Relaxed structures: Ag3Sn with Cu on 5 of 18 Ag sites

The cell and atoms relaxed within their starting symmetry. The learned potential PET-MAD chose the sites of any additives.

The crystal (Ag13Cu5Sn6), relaxed in r2SCAN:
24
Lattice="6.8879 0.004 -0.0152 3.1691 6.8494 0.0304 0.5389 1.6081 8.9401" pbc="T T T"
Ag 4.403 4.987 0.219
Ag 2.212 3.129 0.493
Sn 6.27 2.815 0.993
Ag 4.055 0.965 1.239
Ag 1.249 0.647 1.769
Sn 9.126 5.675 2.17
Ag 6.242 5.407 2.538
Ag 4.076 3.492 2.737
Ag 8.123 3.193 3.284
Ag 5.986 1.288 3.692
Sn 3.05 1.027 4.14
Cu 4.098 6.101 4.274
Cu 8.086 5.867 4.809
Sn 5.958 3.947 5.027
Ag 3.039 3.757 5.391
Cu 0.875 1.82 5.716
Cu 4.942 1.442 6.194
Cu 5.936 6.472 6.423
Sn 3.122 6.34 6.775
Ag 7.766 4.438 7.141
Ag 4.92 4.073 7.668
Sn 2.759 2.115 7.779
Ag 6.76 1.932 8.305
Ag 7.758 6.909 8.625
